Relaxed structures from a DFT study of Cl substituting for Rh at the coincidence interface of RhAl(110) with O-terminated α-quartz SiO2(0001)

They can include metastable forms and reference structures, such as a clean host or a free molecule. Learned potentials proposed many of the starting structures, and made any amorphous part.

A periodic cell (Al61ClO72Rh60Si30), relaxed in r2SCAN with the first 38 atoms held:
224
Lattice="0 8.4245 0 -14.8926 0 0 0.5693 0.2004 23.4122" pbc="T T T"
Al -10.177 3.389 0.026
Al -4.3 7.672 0.021
Rh -2.67 1.131 0.125
Al -13.15 7.569 0.123
Rh -14.691 1.071 0.217
Rh -8.863 1.084 0.192
Rh -11.723 1.167 0.22
Rh -5.828 1.233 0.186
Rh -11.788 5.259 0.218
Rh -14.634 5.407 0.199
Rh -8.808 5.444 0.193
Rh -5.75 5.397 0.224
Rh -2.781 5.425 0.198
Si -7.641 7.001 20.704
Si -2.621 7.114 20.727
Si -10.2 2.523 20.787
Si -0.187 2.791 20.788
Si -5.125 2.963 20.756
Si -12.622 6.789 20.821
O -1.437 8.027 21.31
O -3.936 3.695 21.536
O -11.61 2.44 21.59
O -14.025 6.661 21.62
O -8.972 6.839 21.62
O -6.437 7.47 21.654
O -1.427 2.673 21.831
O -6.325 2.757 21.832
O -9.073 2.814 21.922
O -14.063 3.468 21.922
O -3.625 6.866 21.979
O -11.574 7.216 22.04
Al -0.347 7.653 22.608
Al -12.498 3.417 22.828
Al -9.851 7.687 22.899
Al -3.614 3.521 23.243
Al -6.742 3.625 23.315
Al -0.682 3.595 23.274
Al -6.664 7.776 23.361
Al -1.283 1.23 2.143
Al -7.278 1.252 2.138
Al -4.254 1.261 2.082
Rh -2.766 3.331 2.107
Rh -14.685 3.356 2.124
Al -7.254 5.476 2.13
Al -1.292 5.461 2.115
Al -13.199 1.249 2.171
Al -10.224 1.24 2.177
Rh -11.702 3.338 2.188
Rh -8.716 3.367 2.159
Rh -5.757 3.364 2.155
Al -13.194 5.441 2.194
Al -10.229 5.468 2.17
Al -4.261 5.459 2.15
Rh -14.698 7.531 2.186
Rh -11.676 7.555 2.179
Rh -8.729 7.573 2.188
Rh -5.757 7.59 2.159
Rh -2.787 7.588 2.159
Rh -14.683 1.238 4.249
Rh -2.777 1.263 4.244
Al -13.195 3.344 4.214
Al -1.275 3.35 4.176
Al -10.221 3.355 4.225
Al -7.233 3.362 4.227
Al -4.265 3.352 4.189
Rh -2.773 5.45 4.234
Al -13.187 7.56 4.211
Al -7.257 7.576 4.225
Al -4.257 7.577 4.198
Al -1.292 7.559 4.214
Rh -11.701 1.239 4.289
Rh -8.731 1.271 4.285
Rh -5.755 1.258 4.252
Rh -14.688 5.455 4.267
Rh -11.7 5.47 4.288
Rh -8.724 5.464 4.28
Rh -5.755 5.479 4.261
Al -10.201 7.567 4.259
Al -1.276 1.242 6.348
Rh -14.678 3.342 6.296
Rh -11.699 3.356 6.332
Rh -8.733 3.366 6.347
Rh -5.753 3.367 6.331
Rh -2.78 3.352 6.287
Rh -14.673 7.563 6.307
Rh -5.757 7.576 6.326
Rh -2.781 7.566 6.291
Al -13.183 1.241 6.381
Al -10.218 1.247 6.416
Al -7.238 1.252 6.389
Al -4.272 1.25 6.358
Al -13.185 5.454 6.382
Al -10.212 5.463 6.399
Al -7.237 5.471 6.388
Al -4.26 5.462 6.354
Al -1.286 5.454 6.354
Rh -11.702 7.564 6.363
Rh -8.723 7.576 6.362
Rh -14.65 1.226 8.431
Rh -5.743 1.244 8.447
Rh -2.762 1.231 8.38
Al -13.206 3.347 8.417
Al -1.289 3.332 8.353
Al -7.245 3.353 8.43
Al -4.269 3.354 8.418
Rh -14.659 5.449 8.395
Rh -8.717 5.477 8.444
Rh -2.782 5.459 8.373
Al -4.302 7.565 8.425
Al -1.266 7.567 8.361
Rh -11.703 1.199 8.489
Rh -8.729 1.238 8.463
Al -10.219 3.351 8.481
Rh -11.694 5.49 8.51
Rh -5.746 5.481 8.46
Al -13.193 7.552 8.472
Al -10.249 7.561 8.519
Al -7.203 7.587 8.5
Rh 0.077 3.406 10.327
Rh -2.729 7.463 10.333
Rh -11.786 3.214 10.389
Rh -8.689 3.303 10.391
Rh -5.735 3.286 10.401
Rh -2.804 3.43 10.354
Rh 0.079 7.44 10.387
Rh -8.704 7.509 10.4
Rh -5.67 7.593 10.538
Al -7.223 5.531 10.637
Al -4.073 1.214 10.695
Al -10.253 1.299 10.666
Rh -1.362 1.253 10.7
Al -13.239 5.354 10.707
Al -10.126 5.401 10.689
Al -13.426 1.29 10.818
Al -7.163 1.245 10.911
Al -1.352 5.398 10.856
Al -4.248 5.504 10.865
Cl -12.648 7.381 11.627
O -9.862 0.259 12.054
O -12.627 4.432 12.136
O -7.077 4.638 12.179
O -10.354 5.615 12.402
O -4.091 1.43 12.54
O -13.642 1.534 12.53
O -7.631 1.452 12.611
Al -1.693 7.532 12.589
Al -3.976 3.26 12.658
O -4.582 5.096 12.674
O -1.429 5.682 12.702
O -5.5 7.635 12.772
Si -11.488 4.845 13.247
Si -8.821 0.585 13.284
Si -6.054 4.822 13.4
Si -4.523 0.187 13.518
O -0.346 8.042 13.49
O -2.517 3.389 13.552
Si -14.051 0.645 13.804
O -10.78 3.569 13.945
O -8.205 7.654 13.924
O -5.441 3.347 13.986
Si -1.636 4.646 13.96
O -3.045 7.823 13.97
O -12.228 5.684 14.412
O -12.762 8.275 14.412
O -9.635 1.307 14.486
O -0.231 4.125 14.55
O -6.778 5.541 14.64
O -4.956 0.949 14.889
O 0.318 1.563 15.014
Si -10.341 2.597 15.144
O -2.382 5.526 15.098
Si -7.725 6.778 15.176
Si -12.652 6.946 15.311
Si -5.372 2.426 15.382
Si -2.8 7.025 15.458
Si -0.171 2.928 15.644
O -11.667 2.25 16.007
O -6.827 2.42 16.011
O -9.053 6.321 15.989
O -14.076 6.702 16.049
O -9.283 3.264 16.186
O -4.223 7.004 16.158
O -6.795 7.564 16.242
O -1.639 2.705 16.268
O -1.645 7.697 16.35
O -4.264 3.075 16.353
O -11.541 7.14 16.461
O -14.014 3.33 16.79
Si -7.936 3.009 17.032
Si -10.075 6.96 17.08
Si -0.279 7.211 17.109
Si -5.468 7.354 17.132
Si -12.536 2.863 17.219
Si -2.895 2.96 17.227
O -7.423 4.401 17.648
O -9.597 8.421 17.571
O -11.853 4.197 17.796
O -5.185 0.318 17.902
O 0.256 8.473 17.97
O -2.639 4.318 18.063
O -0.593 5.977 18.099
O -5.586 6.137 18.176
O -3.005 1.724 18.251
O -8.104 1.979 18.258
O -12.63 1.74 18.376
O -10.142 6.035 18.414
Si -8.862 0.682 18.831
Si -6.476 4.962 18.832
Si -4.058 0.746 18.986
Si -11.063 4.864 19.02
Si -1.453 4.936 18.976
Si -13.627 0.68 19.057
O -5.552 3.781 19.418
O -0.478 3.766 19.541
O -3.306 7.828 19.454
O -7.833 8.07 19.498
O -10.161 3.758 19.747
O -12.713 7.95 19.718
O -9.91 1.151 19.981
O -7.355 5.555 20.039
O -12.124 5.435 20.118
O 0.43 1.421 20.229
O -2.085 5.674 20.246
O -4.707 1.477 20.253

A periodic cell (Al61ClO72Rh60Si30), relaxed in r2SCAN with the first 38 atoms held:
224
Lattice="0 8.4245 0 -14.8926 0 0 0.5693 0.2004 23.4122" pbc="T T T"
Al -10.177 3.389 0.026
Al -4.3 7.672 0.021
Rh -2.67 1.131 0.125
Al -13.15 7.569 0.123
Rh -14.691 1.071 0.217
Rh -8.863 1.084 0.192
Rh -11.723 1.167 0.22
Rh -5.828 1.233 0.186
Rh -11.788 5.259 0.218
Rh -14.634 5.407 0.199
Rh -8.808 5.444 0.193
Rh -5.75 5.397 0.224
Rh -2.781 5.425 0.198
Si -7.641 7.001 20.704
Si -2.621 7.114 20.727
Si -10.2 2.523 20.787
Si -0.187 2.791 20.788
Si -5.125 2.963 20.756
Si -12.622 6.789 20.821
O -1.437 8.027 21.31
O -3.936 3.695 21.536
O -11.61 2.44 21.59
O -14.025 6.661 21.62
O -8.972 6.839 21.62
O -6.437 7.47 21.654
O -1.427 2.673 21.831
O -6.325 2.757 21.832
O -9.073 2.814 21.922
O -14.063 3.468 21.922
O -3.625 6.866 21.979
O -11.574 7.216 22.04
Al -0.347 7.653 22.608
Al -12.498 3.417 22.828
Al -9.851 7.687 22.899
Al -3.614 3.521 23.243
Al -6.742 3.625 23.315
Al -0.682 3.595 23.274
Al -6.664 7.776 23.361
Al -7.275 1.249 2.136
Al -1.285 1.224 2.145
Al -4.254 1.257 2.084
Rh -2.767 3.328 2.11
Rh -14.691 3.353 2.129
Al -7.253 5.473 2.129
Al -1.294 5.458 2.119
Al -13.205 1.245 2.172
Al -10.228 1.238 2.174
Rh -11.708 3.335 2.184
Rh -8.717 3.366 2.158
Rh -5.755 3.362 2.154
Al -13.2 5.438 2.196
Al -10.234 5.466 2.169
Al -4.26 5.457 2.153
Rh -14.705 7.526 2.186
Rh -11.685 7.554 2.184
Rh -8.731 7.571 2.183
Rh -5.753 7.587 2.161
Rh -2.787 7.585 2.167
Al -13.201 3.342 4.215
Al -4.266 3.347 4.192
Al -1.279 3.344 4.18
Al -10.227 3.355 4.222
Al -7.227 3.359 4.224
Rh -2.774 5.445 4.245
Al -13.206 7.552 4.218
Al -10.206 7.561 4.247
Al -7.253 7.571 4.214
Al -4.248 7.57 4.216
Al -1.294 7.55 4.233
Rh -14.69 1.222 4.252
Rh -11.708 1.243 4.285
Rh -8.73 1.268 4.274
Rh -5.75 1.252 4.253
Rh -2.778 1.255 4.254
Rh -14.696 5.454 4.277
Rh -11.709 5.458 4.286
Rh -8.726 5.46 4.274
Rh -5.754 5.474 4.261
Rh -14.688 3.335 6.289
Rh -2.782 3.345 6.295
Rh -11.709 3.361 6.341
Rh -8.729 3.367 6.335
Rh -5.748 3.36 6.336
Rh -14.687 7.549 6.348
Rh -2.776 7.549 6.33
Rh -11.713 7.552 6.336
Rh -8.721 7.571 6.34
Rh -5.762 7.569 6.323
Al -13.199 1.233 6.369
Al -10.206 1.247 6.381
Al -4.266 1.24 6.373
Al -1.285 1.221 6.355
Al -7.23 1.25 6.377
Al -13.208 5.451 6.402
Al -10.225 5.457 6.393
Al -7.237 5.465 6.381
Al -4.262 5.454 6.363
Al -1.287 5.454 6.381
Al -1.304 3.322 8.335
Rh -14.657 1.203 8.432
Rh -11.689 1.246 8.392
Rh -8.71 1.245 8.435
Rh -5.747 1.238 8.446
Rh -2.744 1.205 8.407
Al -13.214 3.338 8.424
Al -4.249 3.336 8.443
Al -7.245 3.355 8.423
Rh -2.793 5.445 8.407
Rh -8.727 5.477 8.434
Al -10.229 7.57 8.42
Al -4.326 7.559 8.418
Al -10.208 3.348 8.458
Rh -11.723 5.446 8.517
Rh -5.756 5.472 8.461
Rh 0.19 5.486 8.468
Al -13.201 7.553 8.487
Al -7.222 7.582 8.494
Al -1.201 7.577 8.563
Rh 0.051 3.354 10.3
Rh -11.719 3.157 10.403
Rh -8.698 3.305 10.377
Rh -5.737 3.282 10.399
Rh -2.747 3.339 10.38
Rh -8.771 7.52 10.383
Rh -2.834 7.462 10.352
Rh -11.709 7.648 10.405
Rh -5.741 7.579 10.527
Al -7.262 5.53 10.648
Al -13.291 1.241 10.66
Al -4.112 1.214 10.695
Al -10.208 1.263 10.698
Al -13.213 5.097 10.744
Al -10.165 5.417 10.7
Al -1.389 5.415 10.736
Rh -1.27 1.089 10.751
Al -4.269 5.457 10.824
Al -7.183 1.246 10.923
Cl -13.574 6.956 11.779
O -9.808 0.287 12.141
O -14.072 1.302 12.237
O -12.514 4.236 12.196
O -7.124 4.676 12.21
O -10.403 5.699 12.412
O -4.147 1.433 12.549
O -7.573 1.471 12.646
O -4.607 5.089 12.648
O -1.405 5.737 12.589
Al -1.834 7.568 12.598
Al -4.026 3.258 12.656
O -5.565 7.622 12.752
Si -8.758 0.625 13.35
Si -11.45 4.846 13.284
O -2.482 3.421 13.404
Si -6.073 4.848 13.405
Si -4.617 0.188 13.514
Si -14.228 0.611 13.708
O -0.594 8.059 13.673
Si -1.643 4.7 13.849
O -5.449 3.369 13.996
O -10.637 3.667 14.027
O -8.16 7.691 13.989
O -3.162 7.825 13.98
O -12.881 8.269 14.242
O -12.269 5.685 14.399
O -9.571 1.359 14.548
O -0.258 4.23 14.52
O -6.765 5.554 14.672
O -14.501 1.718 14.826
O -5.057 0.942 14.884
O -2.453 5.538 14.976
Si -10.306 2.632 15.204
Si -7.721 6.778 15.223
Si -12.683 7 15.232
Si -5.405 2.434 15.385
Si -2.85 7.014 15.441
Si -0.181 2.991 15.565
O -11.686 2.276 15.973
O -6.853 2.463 16.025
O -9.073 6.319 15.993
O -14.074 6.768 16.033
O -1.645 2.682 16.175
O -4.253 6.964 16.179
O -4.259 3.047 16.334
O -9.314 3.27 16.318
O -11.531 7.264 16.333
O -6.818 7.545 16.321
O -1.691 7.645 16.359
O -14.046 3.333 16.749
Si -10.114 6.998 17.043
Si -7.929 3.025 17.092
Si -0.299 7.208 17.1
Si -12.573 2.858 17.191
Si -2.871 2.944 17.181
Si -5.467 7.353 17.174
O -9.602 8.439 17.567
O -7.412 4.427 17.678
O -11.909 4.183 17.806
O -5.161 0.336 17.896
O -2.6 4.308 18.005
O 0.2 8.472 17.978
O -0.559 5.953 18.079
O -2.969 1.723 18.228
O -5.568 6.161 18.247
O -12.668 1.712 18.324
O -8.059 1.972 18.303
O -10.238 6.059 18.364
Si -8.857 0.679 18.834
Si -6.464 4.974 18.865
Si -13.653 0.668 19.046
Si -4.03 0.761 18.978
Si -11.095 4.858 19.009
Si -1.444 4.931 18.955
O -5.543 3.78 19.419
O -0.48 3.762 19.54
O -3.292 7.841 19.453
O -7.84 8.048 19.485
O -10.174 3.758 19.732
O -12.731 7.938 19.702
O -9.909 1.15 19.982
O -12.132 5.427 20.129
O -7.358 5.54 20.071
O 0.435 1.423 20.229
O -4.685 1.488 20.243
O -2.096 5.679 20.211

A periodic cell (Al61ClO72Rh60Si30), relaxed in r2SCAN with the first 38 atoms held:
224
Lattice="0 8.4245 0 -14.8926 0 0 0.5693 0.2004 23.4122" pbc="T T T"
Al -10.177 3.389 0.026
Al -4.3 7.672 0.021
Rh -2.67 1.131 0.125
Al -13.15 7.569 0.123
Rh -14.691 1.071 0.217
Rh -8.863 1.084 0.192
Rh -11.723 1.167 0.22
Rh -5.828 1.233 0.186
Rh -11.788 5.259 0.218
Rh -14.634 5.407 0.199
Rh -8.808 5.444 0.193
Rh -5.75 5.397 0.224
Rh -2.781 5.425 0.198
Si -7.641 7.001 20.704
Si -2.621 7.114 20.727
Si -10.2 2.523 20.787
Si -0.187 2.791 20.788
Si -5.125 2.963 20.756
Si -12.622 6.789 20.821
O -1.437 8.027 21.31
O -3.936 3.695 21.536
O -11.61 2.44 21.59
O -14.025 6.661 21.62
O -8.972 6.839 21.62
O -6.437 7.47 21.654
O -1.427 2.673 21.831
O -6.325 2.757 21.832
O -9.073 2.814 21.922
O -14.063 3.468 21.922
O -3.625 6.866 21.979
O -11.574 7.216 22.04
Al -0.347 7.653 22.608
Al -12.498 3.417 22.828
Al -9.851 7.687 22.899
Al -3.614 3.521 23.243
Al -6.742 3.625 23.315
Al -0.682 3.595 23.274
Al -6.664 7.776 23.361
Al -7.279 1.249 2.134
Al -1.281 1.228 2.142
Al -4.253 1.259 2.079
Rh -2.764 3.33 2.107
Rh -14.686 3.354 2.128
Al -7.255 5.473 2.128
Al -4.26 5.457 2.149
Al -1.29 5.458 2.117
Al -13.201 1.247 2.171
Al -10.227 1.238 2.175
Rh -11.707 3.332 2.181
Rh -8.719 3.364 2.158
Rh -5.756 3.362 2.151
Al -13.196 5.435 2.195
Al -10.233 5.463 2.169
Rh -14.7 7.529 2.188
Rh -11.681 7.554 2.184
Rh -8.731 7.57 2.183
Rh -5.755 7.587 2.156
Rh -2.785 7.586 2.159
Rh -5.753 1.254 4.244
Rh -2.775 1.26 4.24
Al -13.193 3.341 4.227
Al -10.231 3.35 4.229
Al -4.262 3.35 4.183
Al -1.268 3.348 4.184
Al -7.233 3.358 4.218
Rh -2.771 5.447 4.235
Al -13.194 7.553 4.207
Al -10.203 7.56 4.246
Al -7.255 7.571 4.213
Al -4.253 7.573 4.198
Al -1.293 7.554 4.215
Rh -14.683 1.236 4.254
Rh -11.705 1.246 4.29
Rh -8.732 1.265 4.278
Rh -11.704 5.446 4.284
Rh -14.687 5.451 4.275
Rh -8.727 5.459 4.276
Rh -5.754 5.475 4.255
Al -4.269 1.245 6.347
Al -1.284 1.237 6.339
Rh -14.675 3.343 6.317
Rh -8.731 3.356 6.333
Rh -5.748 3.361 6.317
Rh -2.775 3.35 6.284
Al -4.256 5.46 6.35
Rh -11.71 7.549 6.326
Rh -14.678 7.555 6.317
Rh -8.725 7.575 6.348
Rh -5.758 7.573 6.314
Rh -2.776 7.56 6.298
Al -13.188 1.238 6.378
Al -10.215 1.245 6.408
Al -7.239 1.249 6.378
Rh -11.704 3.34 6.369
Al -13.185 5.438 6.398
Al -10.222 5.447 6.394
Al -7.237 5.466 6.376
Al -1.283 5.45 6.362
Rh -14.667 1.233 8.414
Rh -5.748 1.234 8.434
Rh -2.765 1.217 8.374
Al -4.258 3.347 8.395
Al -1.289 3.327 8.356
Al -7.233 3.359 8.387
Rh -14.673 5.44 8.426
Rh -8.712 5.467 8.42
Rh -5.736 5.484 8.445
Rh -2.78 5.457 8.38
Al -13.224 7.53 8.427
Al -10.232 7.544 8.423
Al -4.306 7.561 8.408
Al -1.24 7.562 8.418
Rh -11.717 1.268 8.479
Rh -8.73 1.258 8.485
Al -13.172 3.336 8.544
Al -10.202 3.344 8.513
Rh -11.689 5.361 8.512
Al -7.201 7.578 8.48
Rh -11.789 7.486 10.332
Rh -2.76 7.456 10.334
Rh -5.726 3.308 10.354
Rh -8.587 3.388 10.413
Rh -2.821 3.412 10.357
Rh 0.023 3.371 10.361
Rh -8.714 7.466 10.373
Rh 0.161 7.407 10.469
Rh -5.677 7.582 10.523
Al -10.258 0.999 10.62
Al -13.321 1.132 10.59
Al -4.089 1.218 10.684
Rh -1.384 1.223 10.686
Al -13.239 5.364 10.725
Al -7.209 5.54 10.659
Al -7.136 1.223 10.845
Al -10.162 5.512 10.77
Al -1.361 5.392 10.858
Al -4.254 5.496 10.86
Cl -10.583 2.884 11.646
O -9.68 0.143 12.094
O -7.116 4.672 12.222
O -13.379 1.569 12.277
O -12.895 4.603 12.253
O -4.111 1.465 12.533
O -10.543 5.665 12.469
Al -1.75 7.532 12.549
O -7.515 1.482 12.555
Al -3.979 3.288 12.664
O -4.604 5.095 12.67
O -1.466 5.713 12.719
O -5.444 7.623 12.77
O -0.117 8.011 12.907
Si -8.702 0.667 13.29
Si -11.717 4.952 13.32
Si -6.073 4.844 13.424
Si -4.514 0.216 13.512
Si -13.981 0.705 13.492
O -2.538 3.42 13.588
O -5.45 3.372 14.012
Si -1.659 4.684 13.978
O -2.987 7.889 13.985
O -8.091 7.815 14.061
O -11.057 3.755 14.214
O -9.578 1.532 14.344
O -12.776 8.436 14.328
O -12.4 5.863 14.446
O 0.04 1.565 14.54
O -0.261 4.178 14.588
O -6.784 5.584 14.665
O -4.963 0.957 14.886
O -2.395 5.572 15.116
Si -10.331 2.693 15.167
Si -7.732 6.807 15.241
Si -12.715 7.15 15.306
Si -5.364 2.436 15.392
Si -0.211 2.827 15.484
Si -2.839 7.057 15.477
O -9.123 6.357 15.948
O -6.809 2.416 16.041
O -14.156 6.957 16.015
O -11.488 2.099 16.134
O -4.29 7.014 16.111
O -1.619 2.603 16.238
O -9.236 3.361 16.17
O -4.234 3.062 16.351
O -11.586 7.307 16.443
O -6.847 7.523 16.385
O -1.734 7.741 16.419
O -13.947 3.012 16.569
Si -7.919 3.044 17.038
Si -10.132 6.995 17.055
Si -0.341 7.287 17.15
Si -12.501 2.75 17.2
Si -2.853 2.935 17.206
Si -5.464 7.353 17.179
O -7.377 4.434 17.64
O -9.584 8.411 17.591
O -11.98 4.16 17.785
O -5.151 0.334 17.901
O -2.572 4.314 17.999
O 0.162 8.527 18.048
O -0.552 5.98 18.074
O -5.51 6.142 18.236
O -2.978 1.743 18.279
O -8.127 2.008 18.256
O -10.244 6.005 18.336
O -12.64 1.714 18.422
Si -8.852 0.691 18.836
Si -6.446 4.974 18.844
Si -4.036 0.76 18.997
Si -11.135 4.831 18.983
Si -1.424 4.939 18.953
Si -13.651 0.676 19.099
O -5.545 3.773 19.416
O -0.459 3.759 19.526
O -3.292 7.837 19.453
O -7.818 8.083 19.504
O -10.208 3.737 19.709
O -12.729 7.928 19.702
O -9.9 1.146 19.994
O -7.354 5.557 20.033
O -12.147 5.426 20.114
O -2.081 5.681 20.21
O 0.442 1.41 20.29
O -4.702 1.476 20.262

A periodic cell (Al61ClO72Rh60Si30), relaxed in r2SCAN with the first 38 atoms held:
224
Lattice="0 8.4245 0 -14.8926 0 0 0.5693 0.2004 23.4122" pbc="T T T"
Al -10.177 3.389 0.026
Al -4.3 7.672 0.021
Rh -2.67 1.131 0.125
Al -13.15 7.569 0.123
Rh -14.691 1.071 0.217
Rh -8.863 1.084 0.192
Rh -11.723 1.167 0.22
Rh -5.828 1.233 0.186
Rh -11.788 5.259 0.218
Rh -14.634 5.407 0.199
Rh -8.808 5.444 0.193
Rh -5.75 5.397 0.224
Rh -2.781 5.425 0.198
Si -7.641 7.001 20.704
Si -2.621 7.114 20.727
Si -10.2 2.523 20.787
Si -0.187 2.791 20.788
Si -5.125 2.963 20.756
Si -12.622 6.789 20.821
O -1.437 8.027 21.31
O -3.936 3.695 21.536
O -11.61 2.44 21.59
O -14.025 6.661 21.62
O -8.972 6.839 21.62
O -6.437 7.47 21.654
O -1.427 2.673 21.831
O -6.325 2.757 21.832
O -9.073 2.814 21.922
O -14.063 3.468 21.922
O -3.625 6.866 21.979
O -11.574 7.216 22.04
Al -0.347 7.653 22.608
Al -12.498 3.417 22.828
Al -9.851 7.687 22.899
Al -3.614 3.521 23.243
Al -6.742 3.625 23.315
Al -0.682 3.595 23.274
Al -6.664 7.776 23.361
Al -7.283 1.244 2.132
Al -1.298 1.224 2.14
Al -4.265 1.255 2.086
Rh -2.783 3.326 2.109
Rh -14.703 3.351 2.119
Rh -8.723 3.367 2.149
Al -7.26 5.466 2.135
Al -1.307 5.453 2.114
Al -13.21 1.242 2.166
Al -10.231 1.233 2.168
Rh -11.716 3.329 2.174
Rh -5.767 3.355 2.157
Al -13.201 5.432 2.193
Al -10.234 5.456 2.172
Al -4.277 5.451 2.157
Rh -14.715 7.524 2.178
Rh -11.684 7.546 2.169
Rh -8.736 7.555 2.174
Rh -5.766 7.583 2.159
Rh -2.805 7.581 2.158
Rh -14.708 1.228 4.234
Rh -8.741 1.256 4.242
Rh -2.802 1.253 4.245
Al -13.214 3.336 4.203
Al -10.231 3.343 4.21
Al -7.248 3.349 4.227
Al -4.291 3.343 4.204
Al -1.3 3.339 4.177
Rh -2.798 5.438 4.237
Al -13.205 7.546 4.192
Al -1.326 7.548 4.202
Al -10.212 7.551 4.234
Al -7.268 7.56 4.214
Al -4.281 7.562 4.209
Rh -11.716 1.233 4.265
Rh -5.773 1.244 4.262
Rh -14.716 5.443 4.254
Rh -8.736 5.444 4.296
Rh -11.713 5.452 4.273
Rh -5.778 5.464 4.272
Al -13.208 1.233 6.341
Al -1.312 1.229 6.338
Rh -14.707 3.328 6.287
Rh -11.715 3.346 6.297
Rh -8.749 3.328 6.338
Rh -2.81 3.337 6.297
Al -13.227 5.435 6.348
Rh -14.718 7.55 6.275
Rh -5.794 7.545 6.342
Rh -2.813 7.548 6.3
Rh -11.719 7.55 6.306
Rh -8.738 7.557 6.325
Al -10.225 1.23 6.371
Al -7.262 1.231 6.389
Al -4.309 1.233 6.367
Rh -5.795 3.358 6.354
Al -10.196 5.436 6.435
Al -4.289 5.443 6.369
Al -1.324 5.436 6.351
Al -7.307 5.448 6.458
Al -13.296 7.546 8.338
Rh -11.724 1.235 8.366
Rh -2.795 1.203 8.373
Rh 0.196 1.22 8.4
Al -13.21 3.325 8.408
Al -4.297 3.327 8.435
Al -1.304 3.307 8.371
Al -10.258 3.357 8.43
Rh -11.798 5.447 8.364
Rh -2.807 5.442 8.388
Rh 0.151 5.42 8.375
Al -10.219 7.483 8.391
Al -4.337 7.545 8.441
Al -1.272 7.551 8.389
Rh -8.746 1.187 8.456
Rh -5.779 1.226 8.459
Al -7.323 3.366 8.46
Rh -5.785 5.451 8.482
Al -7.27 7.514 8.496
Rh 0.15 3.403 10.331
Rh -2.736 7.456 10.342
Rh -11.867 7.575 10.285
Rh -11.771 3.159 10.384
Rh -8.846 3.184 10.355
Rh -5.771 3.261 10.421
Rh -2.805 3.394 10.358
Rh 0.188 7.386 10.399
Rh -8.82 7.528 10.356
Rh -5.735 7.545 10.536
Al -10.319 1.127 10.708
Al -4.103 1.187 10.688
Rh -1.305 1.218 10.652
Al -7.158 5.465 10.656
Al -13.343 1.17 10.771
Al -7.29 1.19 10.816
Al -13.066 5.418 10.794
Al -1.308 5.375 10.823
Al -4.21 5.496 10.899
Cl -9.39 5.354 11.186
O -12.283 4.547 12.172
O -6.878 4.571 12.174
O -10.155 0.537 12.55
O -13.456 1.421 12.532
O -4.107 1.397 12.542
O -7.716 1.47 12.532
Al -3.957 3.232 12.646
Al -1.752 7.461 12.557
O -4.461 5.124 12.737
O -1.383 5.629 12.697
Al -11.492 7.752 12.66
O -5.535 7.603 12.799
Si -5.944 4.859 13.433
O -10.766 6.371 13.407
O -0.4 8.056 13.428
Si -4.545 0.159 13.52
Si -8.777 0.732 13.468
Si -11.52 4.958 13.546
O -2.521 3.343 13.579
Si -14.058 0.569 13.734
Si -1.607 4.585 13.944
O -5.383 3.365 14.026
O -10.534 3.776 14.049
O -8.174 7.764 14.014
O -3.065 7.778 13.974
O -12.737 7.955 14.111
O -0.219 3.969 14.496
O -6.766 5.579 14.618
O -9.37 1.519 14.746
O -12.611 5.294 14.734
O -4.982 0.93 14.891
O -14.387 1.442 15.038
O -2.265 5.515 15.106
Si -7.693 6.802 15.208
Si -10.219 2.777 15.278
Si -5.345 2.42 15.4
Si -12.719 6.777 15.352
Si -2.81 6.978 15.453
Si -0.134 2.802 15.614
O -11.623 2.354 15.971
O -6.809 2.471 16.026
O -9.023 6.332 16.009
O -14.144 6.933 16.049
O -4.247 6.893 16.126
O -1.601 2.531 16.222
O -6.775 7.553 16.303
O -4.209 3.018 16.371
O -9.273 3.427 16.412
O -11.523 7.14 16.355
O -1.734 7.714 16.401
O -14.032 3.27 16.781
Si -7.866 3.055 17.108
Si -10.075 6.971 17.064
Si -5.42 7.355 17.149
Si -12.537 2.865 17.209
Si -2.818 2.912 17.206
Si -0.354 7.299 17.163
O -9.624 8.437 17.569
O -7.312 4.444 17.674
O -5.078 0.35 17.831
O -11.92 4.21 17.825
O -2.518 4.314 17.949
O 0.165 8.555 18.024
O -0.54 6.015 18.116
O -12.603 1.691 18.318
O -2.932 1.76 18.323
O -8.044 1.968 18.282
O -5.522 6.209 18.27
O -10.192 6.043 18.386
Si -8.853 0.683 18.826
Si -6.405 5.006 18.878
Si -4.018 0.769 18.988
Si -11.078 4.861 19.026
Si -1.418 4.945 18.955
Si -13.623 0.69 19.062
O -5.494 3.807 19.424
O -0.458 3.775 19.541
O -3.291 7.843 19.456
O -7.842 8.044 19.475
O -10.163 3.75 19.727
O -12.73 7.923 19.683
O -9.903 1.156 19.972
O -12.118 5.429 20.137
O -7.337 5.546 20.066
O 0.483 1.442 20.249
O -4.733 1.476 20.231
O -2.11 5.674 20.199
